Relaxed point defects in ScHf6N8 (Fm-3m)

Each is one defect in a periodic cell, named by the atoms that it adds and removes. Nearby atoms may have rearranged, and its site needn't be the most stable one. Unless it was free, the lattice is the bulk crystal's, which may come from another functional.

Cu in place of one Sc atom (CuHf36N48Sc5, net moment 0.9 μB), relaxed in r2SCAN:
90
Lattice="8.9695 -4.4848 4.4848 17.939 0 0 13.4543 -4.4848 17.939" pbc="T T T"
Cu 0 0 0
N 2.137 0 0
N 6.8 0 0
Sc 8.97 0 0
N 11.139 0 0
N 15.803 0 0
Hf 4.485 -2.242 2.242
N 6.723 -2.246 2.246
N 11.216 -2.246 2.246
Hf 13.454 -2.242 2.242
N 15.692 -2.239 2.239
Hf 17.939 -2.223 2.223
N 20.186 -2.239 2.239
Hf 8.969 -2.262 2.262
Hf 6.782 -2.253 4.483
Hf 11.158 -2.252 4.484
N 17.939 -2.31 4.491
N 8.97 -2.231 4.486
N 13.455 -2.178 4.48
Hf 15.708 -2.24 4.484
Hf 20.17 -2.241 4.483
N 22.423 -2.177 4.482
Hf 11.157 -4.486 6.716
Hf 15.708 -4.487 6.729
N 17.939 -4.479 6.66
Hf 20.17 -4.485 6.73
Hf 24.72 -4.485 6.717
N 26.909 -4.484 6.739
Hf 8.97 -2.259 6.71
Hf 13.447 -2.255 6.714
Hf 22.432 -2.255 6.715
N 6.729 -2.247 6.723
N 11.21 -2.247 6.723
N 15.69 -2.243 6.726
Hf 17.939 -2.239 6.731
N 20.188 -2.243 6.727
N 13.455 -4.488 6.792
N 22.423 -4.489 6.792
N 11.278 -4.486 8.975
Sc 13.454 -4.492 8.962
N 15.631 -4.48 8.968
N 20.249 -4.479 8.969
Sc 22.424 -4.489 8.965
N 24.599 -4.485 8.976
N 13.451 -2.314 8.966
N 22.427 -2.315 8.959
Hf 6.727 -2.242 8.97
Hf 11.206 -2.245 8.968
Hf 15.697 -2.242 8.97
N 13.457 -4.488 11.14
N 22.421 -4.496 11.139
Hf 11.212 -4.485 11.212
Hf 15.703 -4.486 11.21
Hf 20.181 -4.485 11.212
Hf 24.66 -4.483 11.214
N 17.942 -4.474 11.285
N 26.905 -4.482 11.284
N 15.764 -4.485 13.448
N 29.085 -4.484 13.449
N 17.936 -6.654 13.465
N 26.912 -6.655 13.458
Hf 29.157 -6.725 13.456
Sc 17.939 -4.48 13.459
N 20.114 -4.491 13.454
N 24.732 -4.49 13.456
Sc 26.909 -4.477 13.462
N 17.94 -4.48 15.632
N 26.907 -4.482 15.631
Hf 17.931 -6.714 15.709
N 20.175 -6.726 15.697
Hf 22.424 -6.731 15.693
N 24.673 -6.727 15.698
Hf 26.916 -6.715 15.71
N 29.153 -6.723 15.701
Hf 31.393 -6.71 15.714
N 33.633 -6.723 15.701
N 13.454 -4.486 15.685
Hf 15.643 -4.484 15.706
Hf 20.193 -4.484 15.694
Hf 24.654 -4.483 15.695
Hf 29.206 -4.483 15.708
N 22.424 -4.491 15.764
N 17.94 -6.792 17.942
N 26.907 -6.792 17.944
Hf 20.193 -6.729 17.941
N 22.424 -6.66 17.933
Hf 24.655 -6.73 17.94
Hf 29.205 -6.717 17.94
N 31.393 -6.739 17.938
Hf 33.581 -6.716 17.941

Cu in place of one Hf atom (CuHf35N48Sc6), relaxed in r2SCAN:
90
Lattice="8.9695 -4.4848 4.4848 17.939 0 0 13.4543 -4.4848 17.939" pbc="T T T"
N 11.217 -2.246 2.247
N 15.697 -2.237 2.239
N 20.184 -2.233 2.242
Hf 4.488 -2.227 2.256
N 6.73 -2.242 2.252
Hf 13.457 -2.232 2.253
N 8.973 -2.331 4.334
Sc 8.972 -4.47 4.5
N 11.129 -4.477 4.492
N 24.755 -4.477 4.492
N 17.94 -2.326 4.482
Hf 6.819 -2.23 4.508
Hf 11.121 -2.228 4.509
N 13.454 -2.168 4.489
Hf 15.717 -2.245 4.481
Hf 20.169 -2.246 4.48
N 22.43 -2.17 4.489
N 26.91 -4.635 6.638
N 17.944 -4.487 6.643
Hf 11.125 -4.462 6.739
Hf 15.715 -4.489 6.723
Hf 20.166 -4.488 6.724
Hf 24.763 -4.46 6.741
N 6.68 -2.252 6.719
Hf 22.402 -2.251 6.72
N 11.263 -2.25 6.718
Hf 13.481 -2.249 6.717
N 15.695 -2.244 6.724
Hf 17.942 -2.243 6.726
N 20.188 -2.245 6.725
N 13.453 -4.479 6.799
N 22.429 -4.48 6.801
Cu 8.981 -1.957 7.011
Hf 6.783 -2.252 8.946
Hf 11.164 -2.253 8.947
N 11.263 -4.481 8.966
Sc 13.457 -4.489 8.965
N 15.651 -4.487 8.972
N 20.232 -4.486 8.974
Sc 22.426 -4.488 8.966
N 24.621 -4.48 8.967
N 13.447 -2.319 8.957
N 22.436 -2.318 8.96
Hf 15.712 -2.243 8.97
Hf 20.17 -2.243 8.969
N 13.467 -4.497 11.135
N 22.417 -4.494 11.136
Hf 15.752 -4.508 11.201
Hf 20.133 -4.507 11.202
Hf 24.683 -4.484 11.211
Hf 29.14 -4.484 11.211
N 26.909 -4.485 11.289
N 17.944 -4.355 11.287
N 15.782 -4.492 13.447
N 20.102 -4.491 13.447
N 26.913 -6.649 13.453
Sc 17.942 -4.487 13.451
N 24.738 -4.484 13.454
Sc 26.911 -4.478 13.46
N 29.084 -4.485 13.455
N 17.939 -6.651 13.583
N 17.94 -4.46 15.647
N 26.912 -4.469 15.635
Hf 17.943 -6.715 15.729
N 20.181 -6.731 15.683
Hf 22.426 -6.74 15.684
N 24.672 -6.74 15.692
Hf 26.911 -6.695 15.709
N 29.155 -6.732 15.699
Hf 31.396 -6.731 15.691
N 33.637 -6.724 15.691
N 13.458 -4.512 15.742
Hf 15.697 -4.484 15.699
Hf 20.18 -4.497 15.695
Hf 24.668 -4.487 15.694
Hf 29.16 -4.475 15.698
N 22.427 -4.513 15.753
Hf 20.184 -6.729 17.936
N 22.427 -6.67 17.91
Hf 24.673 -6.728 17.926
Hf 29.156 -6.724 17.939
N 31.395 -6.681 17.911
Hf 33.632 -6.725 17.948
N 20.254 -4.489 17.934
Sc 22.426 -4.494 17.929
N 24.599 -4.489 17.934
N 17.94 -6.788 17.954
N 26.913 -6.776 17.963
Hf 22.424 -6.747 20.132
Hf 31.397 -6.776 20.162

Cu in place of one N atom (CuHf36N47Sc6), relaxed in r2SCAN:
90
Lattice="8.9695 -4.4848 4.4848 17.939 0 0 13.4543 -4.4848 17.939" pbc="T T T"
Sc 8.947 -0.001 0.001
N 11.133 0 0
N 15.792 -0.004 0.004
Sc 17.91 0 0
N 6.705 -2.242 2.242
Hf 8.96 -2.234 2.234
N 11.191 -2.238 2.238
Hf 13.428 -2.232 2.232
N 15.674 -2.243 2.243
N 20.16 -2.246 2.246
Hf 17.927 -2.251 2.251
Hf 22.393 -2.252 2.252
Cu 12.524 -4.484 4.484
N 15.741 -4.481 4.481
N 8.974 -2.32 4.486
N 17.922 -2.313 4.488
Hf 20.167 -2.27 4.492
Hf 6.714 -2.238 4.476
N 13.417 -2.209 4.484
Hf 15.701 -2.243 4.489
N 22.414 -2.176 4.482
Hf 11.144 -2.083 4.489
N 26.914 -4.483 6.649
Hf 15.701 -4.491 6.728
N 17.922 -4.482 6.657
Hf 20.167 -4.476 6.698
Hf 24.653 -4.482 6.729
N 15.679 -2.254 6.726
N 6.714 -2.243 6.715
Hf 8.959 -2.232 6.737
N 11.19 -2.235 6.736
Hf 13.426 -2.234 6.735
Hf 17.928 -2.243 6.727
N 20.173 -2.232 6.737
Hf 22.414 -2.245 6.725
N 13.419 -4.485 6.762
N 22.413 -4.489 6.792
Hf 11.145 -4.482 6.887
N 11.262 -4.486 8.991
Sc 13.45 -4.485 8.971
N 15.616 -4.484 8.968
N 20.23 -4.464 8.968
Sc 22.415 -4.487 8.966
N 24.588 -4.506 8.95
N 13.444 -2.311 8.965
N 22.41 -2.323 8.965
Hf 24.66 -2.276 8.961
Hf 15.686 -2.244 8.962
N 13.443 -4.486 11.137
N 22.411 -4.491 11.139
Hf 11.201 -4.477 11.214
Hf 15.685 -4.491 11.211
Hf 20.175 -4.476 11.246
Hf 24.659 -4.495 11.178
N 17.925 -4.481 11.292
N 26.898 -4.481 11.28
N 15.745 -4.483 13.433
N 17.926 -6.654 13.461
Hf 20.174 -6.693 13.465
N 26.897 -6.652 13.456
Hf 29.14 -6.726 13.461
Sc 17.93 -4.481 13.457
N 20.103 -4.465 13.476
N 24.717 -4.506 13.455
Sc 26.905 -4.486 13.454
N 29.071 -4.483 13.454
Hf 15.629 -4.489 15.537
N 26.899 -4.482 15.63
Hf 17.91 -6.735 15.688
N 20.164 -6.726 15.708
Hf 22.413 -6.727 15.698
N 24.658 -6.737 15.686
Hf 26.898 -6.725 15.699
N 29.138 -6.715 15.698
Hf 31.383 -6.737 15.686
N 33.613 -6.736 15.689
N 17.902 -4.484 15.663
Hf 20.186 -4.489 15.698
Hf 24.652 -4.492 15.724
Hf 29.138 -4.476 15.693
N 13.459 -4.486 15.774
N 22.407 -4.488 15.767
Hf 33.569 -6.887 17.936
N 17.904 -6.762 17.939
N 26.897 -6.792 17.943
Hf 20.185 -6.728 17.946
N 22.407 -6.657 17.937
Hf 24.652 -6.698 17.93
Hf 29.137 -6.729 17.937
N 31.399 -6.649 17.938

Y in place of one Sc atom (Hf36N48Sc5Y), relaxed in r2SCAN:
90
Lattice="8.9695 -4.4848 4.4848 17.939 0 0 13.4543 -4.4848 17.939" pbc="T T T"
Y 0 0 0
N 2.262 -0.001 0.001
N 6.792 0 0
Sc 8.97 0 0
Hf 4.485 -2.242 2.242
N 6.726 -2.24 2.24
Hf 8.969 -2.227 2.227
N 11.212 -2.24 2.24
Hf 13.454 -2.242 2.242
N 15.696 -2.245 2.245
N 20.183 -2.245 2.245
Hf 17.939 -2.258 2.258
N 20.117 -4.484 4.484
N 24.646 -4.484 4.484
N 17.939 -2.315 4.489
Hf 6.711 -2.227 4.486
N 8.969 -2.222 4.485
Hf 11.228 -2.228 4.485
N 13.459 -2.171 4.486
Hf 15.692 -2.245 4.486
Hf 20.187 -2.244 4.487
N 22.42 -2.169 4.486
Hf 11.228 -4.484 6.743
Hf 15.691 -4.482 6.725
N 17.939 -4.481 6.654
Hf 20.186 -4.483 6.724
Hf 24.65 -4.485 6.741
N 26.909 -4.485 6.747
N 6.725 -2.239 6.729
Hf 8.97 -2.228 6.742
N 11.214 -2.24 6.731
Hf 13.456 -2.238 6.731
N 15.698 -2.243 6.728
Hf 17.939 -2.246 6.724
N 20.18 -2.242 6.727
Hf 22.422 -2.239 6.732
N 13.458 -4.484 6.801
N 22.419 -4.484 6.799
N 11.284 -4.484 8.975
Sc 13.454 -4.48 8.974
N 15.624 -4.479 8.971
N 20.253 -4.481 8.969
Sc 22.424 -4.485 8.97
N 24.595 -4.485 8.974
N 13.455 -2.306 8.971
N 22.423 -2.314 8.966
Hf 6.727 -2.242 8.97
Hf 15.697 -2.242 8.97
Hf 20.178 -2.247 8.966
N 13.454 -4.483 11.148
N 22.424 -4.489 11.14
Hf 11.212 -4.485 11.212
Hf 15.693 -4.481 11.216
Hf 20.181 -4.485 11.212
Hf 24.67 -4.488 11.208
N 17.939 -4.481 11.283
N 26.909 -4.486 11.276
Sc 26.909 -4.49 13.449
N 29.078 -4.486 13.449
N 17.939 -6.656 13.458
Hf 20.185 -6.723 13.458
N 26.908 -6.663 13.453
N 15.768 -4.485 13.45
Sc 17.939 -4.485 13.454
N 20.11 -4.489 13.455
N 24.739 -4.49 13.453
N 17.943 -4.486 15.625
N 26.904 -4.486 15.623
Hf 17.941 -6.731 15.692
N 20.183 -6.728 15.697
Hf 22.424 -6.724 15.7
N 24.665 -6.727 15.696
Hf 26.907 -6.732 15.693
N 29.149 -6.729 15.693
Hf 31.393 -6.742 15.682
N 33.638 -6.731 15.695
N 13.454 -4.485 15.677
Hf 15.713 -4.485 15.682
Hf 20.176 -4.486 15.7
Hf 24.672 -4.487 15.698
Hf 29.135 -4.486 15.681
N 22.424 -4.489 15.77
N 17.943 -6.801 17.938
N 26.904 -6.799 17.938
Hf 20.176 -6.725 17.936
N 22.424 -6.654 17.935
Hf 24.671 -6.724 17.938
Hf 29.135 -6.741 17.939
N 31.394 -6.747 17.939
Hf 33.652 -6.743 17.938

Y in place of one Hf atom (Hf35N48Sc6Y), relaxed in r2SCAN:
90
Lattice="8.9695 -4.4848 4.4848 17.939 0 0 13.4543 -4.4848 17.939" pbc="T T T"
Sc 8.972 0 -0.001
N 11.214 -2.241 2.24
N 15.701 -2.244 2.243
N 8.973 -2.331 4.387
N 15.768 -4.483 4.488
N 20.116 -4.481 4.486
N 17.942 -2.314 4.486
Hf 6.715 -2.247 4.476
Hf 11.229 -2.247 4.477
N 13.461 -2.172 4.488
Hf 15.703 -2.24 4.485
Hf 20.181 -2.24 4.485
N 22.422 -2.174 4.487
N 26.911 -4.582 6.638
Hf 11.229 -4.493 6.722
Hf 15.703 -4.484 6.729
N 17.942 -4.482 6.655
Hf 20.181 -4.484 6.729
Hf 24.655 -4.493 6.722
N 6.659 -2.241 6.728
Y 8.972 -2.241 6.728
N 11.285 -2.241 6.728
Hf 13.477 -2.24 6.728
N 15.717 -2.241 6.728
Hf 17.942 -2.241 6.728
N 20.167 -2.241 6.728
Hf 22.406 -2.241 6.729
N 13.461 -4.482 6.795
N 22.422 -4.481 6.796
N 11.282 -4.48 8.967
Sc 13.457 -4.483 8.97
N 15.632 -4.486 8.974
N 20.251 -4.487 8.974
Sc 22.427 -4.483 8.971
N 24.602 -4.48 8.968
N 13.462 -2.308 8.969
N 22.422 -2.309 8.968
N 13.453 -4.485 11.146
N 22.431 -4.485 11.145
Hf 11.212 -4.482 11.213
Hf 15.685 -4.473 11.219
Hf 20.198 -4.474 11.219
Hf 24.672 -4.483 11.212
N 26.911 -4.484 11.286
N 17.942 -4.384 11.304
Hf 20.199 -6.719 13.465
Hf 24.672 -6.726 13.456
N 26.912 -6.652 13.455
Hf 29.151 -6.726 13.456
Hf 33.625 -6.72 13.465
N 15.763 -4.478 13.459
Sc 17.942 -4.478 13.461
N 20.121 -4.48 13.461
N 24.737 -4.485 13.456
Sc 26.911 -4.481 13.457
N 29.086 -4.483 13.453
N 17.941 -6.635 13.554
N 17.943 -4.468 15.644
N 26.911 -4.468 15.631
Hf 17.942 -6.717 15.708
N 20.182 -6.724 15.701
Hf 22.426 -6.724 15.699
N 24.671 -6.722 15.699
Hf 26.912 -6.716 15.707
N 29.152 -6.723 15.698
Hf 31.396 -6.723 15.7
N 33.64 -6.725 15.701
Hf 15.699 -4.483 15.697
Hf 20.182 -4.482 15.703
Hf 24.669 -4.483 15.698
Hf 29.156 -4.484 15.693
N 13.456 -4.498 15.751
N 22.427 -4.499 15.764
Hf 20.184 -6.725 17.94
N 22.426 -6.659 17.925
Hf 24.671 -6.721 17.941
Hf 29.154 -6.726 17.94
N 31.397 -6.672 17.925
Hf 33.636 -6.73 17.939
N 15.636 -4.489 17.937
N 29.217 -4.487 17.934
Sc 31.396 -4.489 17.934
N 17.942 -6.792 17.955
N 26.91 -6.779 17.955
Hf 17.942 -6.727 20.18
N 20.186 -6.727 20.179
Hf 22.426 -6.734 20.172
Hf 26.912 -6.728 20.18
Hf 31.396 -6.736 20.173
N 33.637 -6.729 20.181

Y in place of one N atom (Hf36N47Sc6Y), relaxed in r2SCAN:
90
Lattice="8.9695 -4.4848 4.4848 17.939 0 0 13.4543 -4.4848 17.939" pbc="T T T"
N 15.793 -0.009 0.012
N 6.7 -2.247 2.249
Hf 8.957 -2.241 2.243
N 11.19 -2.221 2.224
Hf 13.42 -2.157 2.159
N 15.668 -2.236 2.238
Hf 17.923 -2.241 2.244
N 20.157 -2.258 2.261
Hf 22.386 -2.323 2.326
Sc 8.975 -4.482 4.484
Y 13.363 -4.483 4.486
N 15.68 -4.473 4.475
Sc 17.896 -4.484 4.487
N 20.071 -4.481 4.484
Hf 6.729 -2.254 4.479
N 8.959 -2.308 4.491
N 17.909 -2.309 4.49
Hf 20.143 -2.266 4.489
N 13.422 -2.185 4.483
Hf 15.739 -2.169 4.494
N 22.406 -2.183 4.494
Hf 11.109 -2.073 4.486
N 17.91 -4.477 6.66
Hf 20.142 -4.482 6.706
Hf 24.667 -4.466 6.709
N 26.897 -4.48 6.662
N 15.676 -2.25 6.733
N 6.702 -2.237 6.721
Hf 8.951 -2.229 6.741
N 11.183 -2.229 6.732
Hf 17.926 -2.231 6.74
N 20.166 -2.232 6.742
Hf 22.403 -2.246 6.723
N 13.423 -4.485 6.785
Hf 15.739 -4.5 6.797
N 22.404 -4.478 6.786
Hf 13.42 -2.164 6.805
Hf 11.109 -4.484 6.898
N 24.585 -4.495 8.95
N 11.25 -4.49 9.001
Sc 13.446 -4.49 8.975
N 15.616 -4.478 8.98
N 20.218 -4.452 8.966
Sc 22.406 -4.479 8.963
N 13.439 -2.307 8.975
N 22.402 -2.321 8.962
Hf 24.637 -2.267 8.967
N 13.439 -4.487 11.137
N 22.4 -4.483 11.144
Hf 11.206 -4.482 11.203
Hf 15.679 -4.493 11.211
Hf 20.153 -4.479 11.239
Hf 24.648 -4.479 11.202
N 17.917 -4.475 11.293
N 26.894 -4.487 11.279
N 15.733 -4.478 13.424
N 17.916 -6.657 13.455
Hf 20.164 -6.715 13.452
Hf 24.66 -6.716 13.454
Hf 29.133 -6.723 13.465
N 26.893 -6.65 13.459
Sc 17.921 -4.476 13.451
N 20.1 -4.462 13.467
N 24.705 -4.514 13.462
Sc 26.9 -4.487 13.462
N 29.07 -4.493 13.451
Hf 15.593 -4.483 15.53
Hf 17.905 -6.802 15.621
N 17.907 -4.48 15.642
Hf 20.224 -4.492 15.626
N 26.891 -4.491 15.64
N 20.161 -6.73 15.707
Hf 22.41 -6.737 15.687
N 24.651 -6.74 15.689
Hf 26.888 -6.72 15.703
N 29.126 -6.718 15.694
Hf 31.375 -6.738 15.685
N 33.607 -6.729 15.686
Hf 24.628 -4.486 15.723
Hf 29.153 -4.476 15.711
N 13.444 -4.488 15.765
N 22.394 -4.488 15.766
Hf 33.532 -6.895 17.941
N 17.908 -6.782 17.942
N 26.889 -6.784 17.935
N 22.395 -6.657 17.934
Hf 24.626 -6.703 17.939
Hf 29.152 -6.707 17.923
N 31.382 -6.659 17.937
Hf 20.224 -6.795 17.957

Ta in place of one Sc atom (Hf36N48Sc5Ta), relaxed in r2SCAN:
90
Lattice="8.9695 -4.4848 4.4848 17.939 0 0 13.4543 -4.4848 17.939" pbc="T T T"
Ta 0 0 0
N 2.103 0 0
N 6.786 0 0
Sc 8.97 0 0
N 11.153 0 0
N 15.836 0 0
Hf 4.485 -2.242 2.242
N 6.735 -2.246 2.246
Hf 8.97 -2.212 2.212
N 11.204 -2.246 2.246
Hf 13.454 -2.242 2.242
N 15.705 -2.239 2.239
N 20.174 -2.238 2.238
Hf 17.938 -2.273 2.273
N 8.969 -2.384 4.484
Hf 15.684 -2.251 4.486
N 17.939 -2.311 4.476
Hf 6.695 -2.213 4.486
Hf 11.243 -2.215 4.485
N 13.444 -2.177 4.489
Hf 20.195 -2.25 4.486
N 22.435 -2.177 4.488
N 26.909 -4.485 6.585
Hf 15.683 -4.483 6.72
N 17.939 -4.494 6.658
Hf 20.194 -4.484 6.718
N 6.732 -2.244 6.723
N 11.207 -2.247 6.726
Hf 13.455 -2.232 6.736
N 15.7 -2.242 6.73
Hf 17.939 -2.247 6.722
N 20.178 -2.24 6.727
Hf 22.423 -2.234 6.737
Hf 11.244 -4.484 6.757
N 13.444 -4.482 6.793
N 22.435 -4.48 6.792
Hf 24.635 -4.484 6.755
Hf 8.97 -2.214 6.755
N 11.28 -4.485 8.963
Sc 13.454 -4.477 8.977
N 15.629 -4.492 8.969
N 20.245 -4.496 8.965
Sc 22.424 -4.484 8.97
N 24.602 -4.489 8.959
N 13.458 -2.305 8.974
Hf 20.173 -2.253 8.968
N 22.42 -2.307 8.982
Hf 6.727 -2.242 8.97
Hf 15.697 -2.242 8.97
N 13.451 -4.481 11.149
N 22.428 -4.472 11.148
Hf 11.212 -4.485 11.212
Hf 15.688 -4.483 11.223
Hf 20.181 -4.485 11.212
Hf 24.675 -4.487 11.201
N 17.935 -4.497 11.276
N 26.912 -4.489 11.275
N 17.943 -6.663 13.442
Sc 26.909 -4.492 13.447
Hf 20.19 -6.716 13.456
N 26.905 -6.664 13.45
N 15.761 -4.48 13.465
Sc 17.939 -4.485 13.454
N 20.117 -4.474 13.459
N 24.734 -4.478 13.454
N 29.083 -4.485 13.461
N 17.928 -4.489 15.631
N 26.919 -4.488 15.631
Hf 31.393 -6.755 15.668
Hf 17.94 -6.736 15.687
N 20.185 -6.73 15.696
Hf 22.424 -6.722 15.702
N 24.663 -6.727 15.694
Hf 26.907 -6.737 15.688
N 29.156 -6.723 15.698
N 33.631 -6.726 15.701
Hf 15.728 -4.485 15.669
Hf 20.168 -4.486 15.706
Hf 24.68 -4.486 15.704
Hf 29.119 -4.486 15.667
N 13.454 -4.484 15.838
N 22.424 -4.476 15.765
N 17.928 -6.793 17.936
N 26.919 -6.792 17.934
Hf 29.12 -6.755 17.939
Hf 33.668 -6.757 17.938
Hf 20.168 -6.72 17.938
N 22.424 -6.658 17.948
Hf 24.679 -6.718 17.938
N 31.394 -6.585 17.94

Ta in place of one Hf atom (Hf35N48Sc6Ta), relaxed in r2SCAN:
90
Lattice="8.9695 -4.4848 4.4848 17.939 0 0 13.4543 -4.4848 17.939" pbc="T T T"
Sc 8.972 0 0
N 11.146 0 0.001
Hf 4.487 -2.234 2.25
N 6.726 -2.241 2.247
Hf 8.971 -2.237 2.244
N 11.22 -2.241 2.246
Hf 13.456 -2.237 2.248
N 15.694 -2.238 2.243
Hf 17.943 -2.241 2.247
N 20.188 -2.238 2.243
Sc 8.972 -4.483 4.486
N 11.14 -4.479 4.489
N 15.768 -4.483 4.484
N 24.743 -4.48 4.491
N 8.973 -2.297 4.522
N 17.94 -2.306 4.485
Hf 6.747 -2.236 4.501
Hf 11.195 -2.236 4.502
N 13.455 -2.17 4.483
Hf 15.709 -2.24 4.484
Hf 20.177 -2.239 4.483
N 22.429 -2.17 4.485
Hf 11.197 -4.468 6.733
Hf 15.707 -4.486 6.729
N 17.943 -4.484 6.663
Hf 20.175 -4.485 6.729
Hf 24.689 -4.467 6.733
N 26.91 -4.447 6.672
N 6.73 -2.241 6.728
Ta 8.974 -2.24 6.727
N 11.217 -2.24 6.728
Hf 13.456 -2.242 6.729
N 15.685 -2.24 6.727
Hf 17.943 -2.241 6.728
N 20.199 -2.242 6.729
Hf 22.426 -2.239 6.726
N 13.454 -4.484 6.799
N 22.429 -4.486 6.798
N 11.276 -4.483 8.97
Sc 13.457 -4.483 8.97
N 15.638 -4.483 8.97
N 20.246 -4.483 8.97
Sc 22.427 -4.483 8.97
N 24.608 -4.483 8.97
N 13.454 -2.312 8.971
N 22.429 -2.311 8.973
Hf 6.749 -2.245 8.954
Hf 11.197 -2.245 8.956
N 13.459 -4.483 11.142
N 22.425 -4.48 11.142
Hf 11.207 -4.481 11.212
Hf 15.717 -4.499 11.208
Hf 20.165 -4.499 11.208
Hf 24.678 -4.482 11.212
N 17.942 -4.519 11.269
N 26.909 -4.482 11.278
N 17.941 -6.669 13.419
Hf 24.676 -6.727 13.458
N 26.912 -6.661 13.456
Hf 29.145 -6.726 13.457
N 15.774 -4.488 13.453
Sc 17.942 -4.484 13.455
N 20.11 -4.486 13.451
N 24.738 -4.482 13.455
Sc 26.911 -4.482 13.457
N 29.085 -4.484 13.457
N 17.941 -4.486 15.624
N 26.911 -4.492 15.632
Hf 17.943 -6.729 15.699
N 20.188 -6.725 15.694
Hf 22.426 -6.732 15.692
N 24.665 -6.729 15.698
Hf 26.91 -6.727 15.694
N 29.159 -6.728 15.698
Hf 31.396 -6.73 15.693
N 33.633 -6.725 15.695
Hf 15.699 -4.483 15.698
Hf 20.185 -4.489 15.696
Hf 24.669 -4.483 15.698
Hf 29.153 -4.477 15.699
N 13.457 -4.481 15.772
N 22.427 -4.475 15.764
N 17.942 -6.792 17.932
N 26.912 -6.8 17.938
Hf 20.184 -6.726 17.94
N 22.427 -6.66 17.949
Hf 24.668 -6.728 17.933
Hf 29.154 -6.726 17.94
N 31.395 -6.652 17.942
Hf 33.639 -6.724 17.947

Ta in place of one N atom (Hf36N47Sc6Ta), relaxed in r2SCAN:
90
Lattice="8.9695 -4.4848 4.4848 17.939 0 0 13.4543 -4.4848 17.939" pbc="T T T"
Ta 4.237 0 0
Sc 8.922 -0.001 0.001
N 15.788 -0.003 0.003
Sc 17.918 0 0
N 6.687 -2.243 2.243
Hf 8.956 -2.246 2.246
N 11.188 -2.219 2.219
Hf 13.411 -2.167 2.167
N 15.659 -2.24 2.24
Hf 17.925 -2.239 2.239
N 20.156 -2.264 2.264
Hf 22.381 -2.318 2.318
N 15.615 -4.482 4.482
N 20.053 -4.484 4.484
N 8.969 -2.317 4.49
N 13.429 -2.286 4.482
N 17.902 -2.312 4.489
Hf 20.136 -2.254 4.489
Hf 6.732 -2.248 4.482
Hf 15.72 -2.205 4.484
N 22.406 -2.18 4.481
Hf 11.136 -2.137 4.489
N 13.431 -4.488 6.684
N 17.902 -4.48 6.657
Hf 20.135 -4.48 6.716
Hf 24.668 -4.48 6.718
N 26.909 -4.481 6.654
N 15.668 -2.251 6.728
N 6.703 -2.239 6.721
Hf 8.954 -2.235 6.737
N 11.183 -2.217 6.748
Hf 17.924 -2.229 6.738
N 20.168 -2.236 6.737
Hf 22.405 -2.249 6.718
Hf 11.139 -4.484 6.833
Hf 15.722 -4.492 6.766
N 22.404 -4.49 6.788
Hf 13.414 -2.176 6.795
Sc 13.44 -4.49 8.947
N 11.26 -4.488 8.983
N 15.618 -4.483 8.969
N 20.225 -4.469 8.968
Sc 22.399 -4.508 8.963
N 24.577 -4.499 8.956
N 13.439 -2.312 8.962
N 22.405 -2.336 8.962
Hf 24.634 -2.265 8.961
N 13.441 -4.49 11.121
N 22.402 -4.495 11.139
Hf 11.211 -4.485 11.206
Hf 15.68 -4.49 11.207
Hf 20.149 -4.476 11.235
Hf 24.649 -4.488 11.202
N 17.92 -4.477 11.306
N 26.894 -4.477 11.282
N 15.741 -4.483 13.439
N 17.917 -6.655 13.464
Hf 20.165 -6.717 13.457
Hf 24.665 -6.721 13.455
Hf 29.134 -6.722 13.46
N 26.895 -6.636 13.46
Sc 17.915 -4.479 13.478
N 20.092 -4.472 13.469
N 24.714 -4.499 13.458
Sc 26.895 -4.462 13.459
N 29.072 -4.484 13.453
Hf 17.898 -6.795 15.63
Hf 15.621 -4.489 15.591
N 26.891 -4.481 15.634
N 20.152 -6.728 15.705
Hf 22.409 -6.738 15.683
N 24.653 -6.737 15.69
Hf 26.89 -6.718 15.704
N 29.127 -6.721 15.693
Hf 31.378 -6.737 15.689
N 33.606 -6.748 15.672
N 17.914 -4.482 15.74
Hf 20.205 -4.484 15.659
Hf 24.621 -4.489 15.709
Hf 29.156 -4.482 15.702
N 13.454 -4.49 15.771
N 22.387 -4.489 15.767
Hf 20.206 -6.766 17.946
N 26.889 -6.788 17.944
Hf 33.562 -6.833 17.938
N 17.916 -6.684 17.942
N 22.387 -6.657 17.934
Hf 24.62 -6.716 17.934
Hf 29.153 -6.718 17.934
N 31.394 -6.654 17.935
